Relaxed surfaces of GeSn (P21/m)

Miller indices refer to the conventional cell with roughly a = 8.7 Å, b = 4.3 Å, c = 6.2 Å, beta = 90.3°. A slab's termination, or an adsorbate's site, needn't be the most stable one. Unless it was free, the lattice is the bulk crystal's, which may come from another functional.

A (100) slab (8 Ge and 8 Sn atoms), relaxed in r2SCAN with the first 6 atoms held:
16
Lattice="4.3251 0 0 0 6.1224 0 0 0 29.3661" pbc="T T F"
Ge 1.081 0.71 11.512
Ge 3.244 5.477 11.56
Sn 1.081 2.441 13.544
Ge 3.244 3.983 13.525
Sn 3.244 5.298 15.822
Sn 1.081 0.922 15.932
Sn 3.244 4.931 6.695
Sn 1.081 0.3 7.761
Sn 3.244 3.844 9.417
Ge 1.081 2.234 9.544
Sn 3.244 3.766 18.2
Ge 1.081 2.209 18.271
Ge 1.081 0.618 20.208
Ge 3.244 5.403 20.301
Sn 1.081 2.796 21.704
Ge 3.244 4.135 22.477

A (100) slab (8 Ge and 8 Sn atoms), relaxed in r2SCAN with the first 8 atoms held:
16
Lattice="4.3251 0 0 0 6.1224 0 0 0 29.6799" pbc="T T F"
Sn 3.244 5.298 11.45
Sn 1.081 0.922 11.56
Sn 3.244 3.778 13.838
Ge 1.081 2.237 13.858
Ge 1.081 0.742 15.822
Ge 3.244 5.51 15.87
Ge 3.244 4.015 17.835
Sn 1.081 2.474 17.854
Ge 1.081 0.855 6.94
Ge 3.244 5.955 7.782
Sn 1.081 2.411 9.14
Ge 3.244 3.954 9.159
Sn 3.244 5.326 20.137
Sn 1.081 1.043 20.335
Sn 3.244 3.235 22.046
Ge 1.081 1.919 22.925

A (011) slab (12 Ge and 12 Sn atoms), relaxed in r2SCAN:
24
Lattice="7.4961 0 0 0.0265 8.6823 0 0 0 22.3499" pbc="T T F"
Ge 1.139 1.833 6.797
Ge 4.667 0.066 6.948
Sn 4.979 4.403 7.743
Sn 1.073 6.701 7.735
Sn 2.187 4.096 7.796
Ge 5.947 6.856 7.978
Sn 6.292 1.89 8.136
Ge 2.489 0.223 8.187
Ge 2.4 0.005 10.688
Sn 2.624 4.45 10.674
Sn 6.195 6.665 10.681
Ge 6.364 1.987 10.811
Ge 3.673 6.734 11.539
Ge 0.115 0.033 11.662
Sn 3.842 2.055 11.669
Sn 7.413 4.27 11.676
Sn 3.745 6.83 14.214
Ge 0.052 8.497 14.163
Ge 4.09 1.864 14.372
Sn 1.468 2.019 14.615
Sn 5.058 4.317 14.607
Sn 0.354 4.624 14.554
Ge 5.37 8.654 15.402
Ge 1.402 6.887 15.553

A (111) slab (16 Ge and 16 Sn atoms), relaxed in r2SCAN:
32
Lattice="7.4961 0 0 2.522 9.3664 0 0 0 26.7165" pbc="T T F"
Sn 3.692 2.127 6.932
Sn 1.366 3.741 7.756
Ge 5.965 3.733 7.887
Ge 8.908 8.023 8.3
Ge 4.977 5.788 8.744
Ge 2.47 5.833 9.107
Sn 2.629 1.022 9.492
Sn 6.553 7.783 9.657
Sn 7.386 0.416 10.143
Sn 6.138 3.022 10.54
Ge 3.629 2.651 11.347
Ge 2.446 4.82 11.4
Ge 7.581 4.573 12.208
Ge 6.413 6.768 12.152
Sn 3.892 6.466 12.927
Sn 2.598 8.99 12.867
Sn 3.676 1.665 13.79
Sn 7.492 8.507 13.85
Ge 7.483 3.557 14.509
Ge 1.155 1.363 14.565
Ge 5.122 3.31 15.317
Ge 3.939 5.479 15.369
Sn 1.43 5.109 16.176
Sn 7.678 7.715 16.574
Sn 1.015 0.348 17.059
Sn 4.939 7.109 17.225
Ge 5.098 2.298 17.609
Ge 2.591 2.343 17.972
Ge 6.156 0.108 18.417
Ge 1.604 4.398 18.829
Sn 6.202 4.39 18.961
Sn 3.876 6.004 19.785

A (110) slab (12 Ge and 12 Sn atoms), relaxed in r2SCAN:
24
Lattice="6.1224 0 0 0.0324 9.6999 0 0 0 25.7488" pbc="T T F"
Sn 0.175 1.947 7.443
Sn 4.165 3.901 8.097
Ge 3.619 8.213 8.589
Ge 5.015 6.273 8.982
Ge 1.778 3.437 9.064
Sn 5.172 0.419 9.661
Ge 0.821 5.397 10.23
Sn 3.726 2.518 10.949
Sn 2.616 7.201 10.947
Sn 0.801 9.318 11.78
Ge 5.457 4.386 11.961
Ge 2.101 1.64 12.844
Ge 4.087 6.189 12.904
Ge 0.731 3.443 13.788
Sn 5.419 8.211 13.969
Sn 3.571 0.627 14.801
Sn 2.461 5.311 14.8
Ge 5.366 2.432 15.519
Sn 1.015 7.409 16.088
Ge 4.41 4.391 16.685
Ge 1.173 1.556 16.767
Ge 2.601 9.315 17.159
Sn 2.022 3.928 17.652
Sn 6.012 5.882 18.306

A (101) slab (24 Ge and 24 Sn atoms), relaxed in r2SCAN:
48
Lattice="8.6502 0 0 0 10.6052 0 0 0 28.0793" pbc="T T F"
Sn 0.447 7.239 7.002
Sn 6.046 7.242 7.024
Sn 0.943 9.924 7.821
Sn 5.57 9.934 7.818
Ge 7.599 3.437 8.084
Ge 3.256 0.602 8.346
Ge 7.586 0.974 8.255
Ge 3.261 2.987 8.977
Ge 1.011 3.956 9.541
Ge 5.513 3.962 9.502
Ge 1.087 6.439 9.52
Ge 5.435 6.444 9.552
Sn 7.592 10.072 10.606
Sn 3.248 7.284 10.799
Sn 3.27 10.118 10.829
Sn 7.601 7.221 10.895
Sn 1.091 3.259 12.147
Sn 5.423 3.267 12.097
Sn 1.043 0.431 12.25
Sn 5.496 0.439 12.257
Ge 3.271 4.162 13.375
Ge 7.567 4.197 13.388
Ge 3.245 6.635 13.416
Ge 7.6 6.656 13.497
Ge 5.408 7.41 14.519
Ge 1.112 7.432 14.602
Ge 1.087 9.905 14.642
Ge 5.441 9.87 14.629
Sn 3.315 3.03 15.766
Sn 7.511 3.022 15.76
Sn 3.268 0.201 15.871
Sn 7.585 0.194 15.919
Sn 5.409 6.845 17.121
Sn 1.088 3.947 17.187
Sn 1.112 6.781 17.218
Sn 5.416 3.993 17.413
Ge 3.273 7.626 18.497
Ge 7.575 7.622 18.463
Ge 3.348 10.108 18.477
Ge 7.496 10.105 18.515
Ge 1.099 0.474 19.04
Ge 1.105 2.858 19.67
Ge 5.424 2.487 19.765
Ge 5.41 0.023 19.932
Sn 3.416 4.142 20.197
Sn 7.441 4.133 20.197
Sn 3.912 6.826 21.016
Sn 6.962 6.825 20.99

A (10-1) slab (24 Ge and 24 Sn atoms), relaxed in r2SCAN:
48
Lattice="8.6502 0 0 0 10.6426 0 0 0 28.1312" pbc="T T F"
Ge 1.903 3.225 7.045
Ge 4.576 3.208 7.02
Sn 3.241 7.454 7.767
Sn 7.575 7.536 7.838
Sn 1.181 0.845 7.946
Sn 5.314 0.837 7.938
Ge 7.573 10.167 8.661
Ge 3.25 9.986 8.793
Ge 1.175 3.792 9.417
Ge 5.321 3.799 9.368
Sn 1.108 6.531 9.524
Sn 5.384 6.543 9.518
Sn 7.557 3.013 10.646
Sn 3.266 3.051 10.895
Ge 7.573 0.354 11.034
Ge 3.25 0.35 11.074
Sn 1.091 7.537 12.201
Sn 5.41 7.564 12.195
Ge 1.075 10.219 12.171
Ge 5.424 10.247 12.188
Sn 7.522 4.109 13.263
Sn 3.302 4.13 13.475
Ge 7.568 6.746 13.528
Ge 3.258 6.766 13.556
Ge 1.082 0.325 14.522
Ge 5.422 0.345 14.55
Sn 1.038 2.962 14.603
Sn 5.468 2.983 14.815
Ge 3.265 7.516 15.907
Ge 7.566 7.488 15.89
Sn 3.249 10.197 15.877
Sn 7.58 10.171 15.883
Ge 1.09 6.741 17.004
Ge 5.417 6.738 17.044
Sn 1.074 4.041 17.183
Sn 5.433 4.078 17.432
Sn 7.607 0.549 18.56
Sn 3.232 0.561 18.554
Ge 3.165 3.3 18.661
Ge 7.669 3.292 18.71
Ge 1.09 7.749 19.285
Ge 5.418 7.567 19.417
Sn 3.159 6.246 20.132
Sn 7.676 6.254 20.14
Sn 5.415 10.198 20.24
Sn 1.1 10.28 20.311
Ge 2.437 3.867 21.034
Ge 8.414 3.883 21.058

A (11-1) slab (16 Ge and 16 Sn atoms), relaxed in r2SCAN:
32
Lattice="7.4961 0 0 -2.469 9.3805 0 0 0 26.6151" pbc="T T F"
Sn 3.599 5.669 6.958
Ge 1.591 4.129 7.898
Sn 6.221 4.202 8.121
Sn -1.179 9.213 8.216
Ge 4.984 1.926 8.872
Ge 2.471 2.14 9.123
Sn 2.604 6.955 9.436
Ge 3.859 9.372 9.38
Sn -0.048 7.526 10.291
Ge -1.133 5.127 10.627
Ge 2.402 3.105 11.418
Sn 3.827 5.359 11.406
Sn 6.146 1.301 11.844
Ge 0.056 3.577 12.131
Ge 3.69 1.565 12.829
Sn 0.123 8.551 12.917
Sn 4.923 8.854 13.698
Ge 3.825 6.459 13.786
Ge -0.037 4.448 14.484
Sn 1.369 6.723 14.772
Sn 3.688 2.665 15.209
Ge 5.113 4.919 15.197
Ge 1.152 2.897 15.988
Sn 0.067 0.498 16.324
Sn 4.911 1.069 17.179
Ge 1.187 8.032 17.235
Ge 5.044 5.884 17.492
Ge 2.531 6.098 17.743
Sn -1.271 8.192 18.399
Sn 1.294 3.823 18.494
Ge 5.924 3.895 18.717
Sn 3.916 2.356 19.657

A (010) slab (12 Ge and 12 Sn atoms), relaxed in r2SCAN:
24
Lattice="6.1224 0 0 0.0324 8.6823 0 0 0 25.0928" pbc="T T F"
Ge 3.762 2.034 6.797
Sn 3.491 6.779 6.867
Sn 4.807 4.333 7.665
Ge 4.932 0.152 7.799
Sn 2.511 1.933 9.227
Sn 1.002 4.377 9.197
Ge 2.224 6.733 9.26
Ge 0.679 8.673 9.431
Sn 5.296 4.271 11.388
Sn 3.749 6.659 11.444
Ge 5.422 0.043 11.521
Ge 3.932 2.005 11.477
Sn 2.406 2.023 13.649
Ge 2.223 6.677 13.616
Ge 0.733 8.639 13.571
Sn 0.858 4.412 13.705
Ge 5.476 0.009 15.662
Ge 3.931 1.949 15.833
Sn 5.153 4.305 15.895
Sn 3.644 6.749 15.866
Ge 1.223 8.531 17.294
Sn 1.348 4.349 17.428
Sn 2.664 1.903 18.226
Ge 2.393 6.649 18.296

A (001) slab (24 Ge and 24 Sn atoms), relaxed in r2SCAN with the first 28 atoms held:
48
Lattice="4.3251 0 0 0 17.3647 0 0 0 32.6472" pbc="T T F"
Ge 1.081 -0.002 11.761
Ge 1.081 8.681 11.761
Sn 1.081 4.26 11.956
Sn 1.081 12.942 11.956
Ge 1.081 1.958 13.262
Ge 1.081 10.64 13.262
Sn 1.081 6.643 13.484
Sn 1.081 15.325 13.484
Sn 3.244 1.971 14.804
Sn 3.244 10.653 14.804
Ge 3.244 6.656 15.026
Ge 3.244 15.339 15.026
Sn 3.244 4.354 16.332
Sn 3.244 13.036 16.332
Ge 3.244 8.615 16.528
Ge 3.244 17.298 16.528
Ge 1.081 8.658 17.883
Ge 1.081 17.34 17.883
Sn 1.081 4.237 18.079
Sn 1.081 12.92 18.079
Ge 1.081 1.935 19.385
Ge 1.081 10.617 19.385
Sn 1.081 6.62 19.607
Sn 1.081 15.302 19.607
Sn 3.244 1.948 20.927
Sn 3.244 10.63 20.927
Ge 3.244 6.633 21.149
Ge 3.244 15.316 21.149
Ge 1.081 10.206 6.96
Sn 1.081 16.693 7.767
Sn 1.081 7.745 7.901
Sn 3.244 1.731 8.36
Sn 3.244 10.599 8.583
Ge 3.244 15.453 8.912
Ge 3.244 6.606 8.953
Sn 3.244 4.164 10.109
Sn 3.244 13.041 10.102
Ge 3.244 0.035 10.454
Ge 3.244 8.657 10.457
Sn 3.244 4.31 22.515
Sn 3.244 12.983 22.548
Ge 3.244 17.297 22.647
Ge 3.244 8.57 22.747
Ge 1.081 9.738 23.317
Ge 1.081 0.529 23.814
Sn 1.081 3.539 24.122
Sn 1.081 12.253 24.36
Ge 1.081 1.65 25.973

A (20-1) slab (12 Ge and 12 Sn atoms), relaxed in r2SCAN:
24
Lattice="4.3251 0 0 0 15.0371 0 0 0 22.6649" pbc="T T F"
Sn 3.244 13.533 6.719
Ge 3.244 5.53 7.062
Ge 1.081 9.567 7.698
Sn 3.244 8.075 7.962
Sn 1.081 2.155 8.14
Sn 1.081 12.16 8.086
Ge 1.081 4.808 8.258
Ge 3.244 0.615 8.441
Ge 1.081 4.29 10.753
Sn 3.244 8.285 10.844
Ge 3.244 0.529 10.929
Sn 1.081 11.953 10.937
Sn 3.244 3.084 11.728
Ge 1.081 14.508 11.736
Sn 1.081 6.752 11.821
Ge 3.244 10.747 11.912
Ge 1.081 14.422 14.224
Ge 3.244 10.229 14.407
Sn 3.244 12.882 14.525
Sn 3.244 2.877 14.578
Sn 1.081 6.962 14.703
Ge 3.244 5.47 14.967
Ge 1.081 9.507 15.603
Sn 1.081 1.504 15.946

A (001) slab (48 Ge and 48 Sn atoms), relaxed in r2SCAN with the first 56 atoms held:
96
Lattice="8.6502 0 0 0 17.3647 0 0 0 32.6472" pbc="T T F"
Ge 1.081 -0.002 11.761
Ge 5.406 -0.002 11.761
Ge 1.081 8.681 11.761
Ge 5.406 8.681 11.761
Sn 1.081 4.26 11.956
Sn 5.406 4.26 11.956
Sn 1.081 12.942 11.956
Sn 5.406 12.942 11.956
Ge 1.081 1.958 13.262
Ge 5.406 1.958 13.262
Ge 1.081 10.64 13.262
Ge 5.406 10.64 13.262
Sn 1.081 6.643 13.484
Sn 5.406 6.643 13.484
Sn 1.081 15.325 13.484
Sn 5.406 15.325 13.484
Sn 3.244 1.971 14.804
Sn 7.569 1.971 14.804
Sn 3.244 10.653 14.804
Sn 7.569 10.653 14.804
Ge 3.244 6.656 15.026
Ge 7.569 6.656 15.026
Ge 3.244 15.339 15.026
Ge 7.569 15.339 15.026
Sn 3.244 4.354 16.332
Sn 7.569 4.354 16.332
Sn 3.244 13.036 16.332
Sn 7.569 13.036 16.332
Ge 3.244 8.615 16.528
Ge 7.569 8.615 16.528
Ge 3.244 17.298 16.528
Ge 7.569 17.298 16.528
Ge 1.081 8.658 17.883
Ge 5.406 8.658 17.883
Ge 1.081 17.34 17.883
Ge 5.406 17.34 17.883
Sn 1.081 4.237 18.079
Sn 5.406 4.237 18.079
Sn 1.081 12.92 18.079
Sn 5.406 12.92 18.079
Ge 1.081 1.935 19.385
Ge 5.406 1.935 19.385
Ge 1.081 10.617 19.385
Ge 5.406 10.617 19.385
Sn 1.081 6.62 19.607
Sn 5.406 6.62 19.607
Sn 1.081 15.302 19.607
Sn 5.406 15.302 19.607
Sn 3.244 1.948 20.927
Sn 7.569 1.948 20.927
Sn 3.244 10.63 20.927
Sn 7.569 10.63 20.927
Ge 3.244 6.633 21.149
Ge 7.569 6.633 21.149
Ge 3.244 15.316 21.149
Ge 7.569 15.316 21.149
Ge 1.081 10.232 6.977
Ge 5.407 10.24 6.975
Sn 5.405 16.623 7.365
Sn 1.081 7.769 7.908
Sn 5.407 7.774 7.896
Sn 1.08 16.78 7.966
Sn 3.57 1.746 8.443
Sn 7.24 1.746 8.442
Sn 3.243 10.633 8.599
Sn 7.569 10.634 8.599
Ge 3.248 6.628 8.945
Ge 7.565 6.628 8.946
Ge 3.336 15.488 8.862
Ge 7.475 15.488 8.862
Sn 3.25 4.193 10.113
Sn 7.563 4.192 10.113
Sn 3.241 13.094 10.099
Sn 7.572 13.094 10.099
Ge 3.244 0.017 10.47
Ge 7.569 0.017 10.47
Ge 3.244 8.674 10.456
Ge 7.569 8.675 10.457
Sn 3.247 4.346 22.476
Sn 7.57 4.279 22.54
Sn 3.244 12.984 22.549
Sn 7.57 12.983 22.552
Ge 3.245 17.272 22.593
Ge 3.243 8.57 22.748
Ge 7.57 8.571 22.748
Ge 7.57 17.325 22.692
Ge 1.083 9.741 23.311
Ge 5.405 9.738 23.317
Ge 1.162 0.529 23.81
Ge 5.328 0.527 23.813
Sn 1.136 3.549 24.115
Sn 5.356 3.553 24.122
Sn 1.083 12.254 24.354
Sn 5.406 12.254 24.353
Ge 1.926 1.689 25.85
Ge 4.568 1.688 25.854
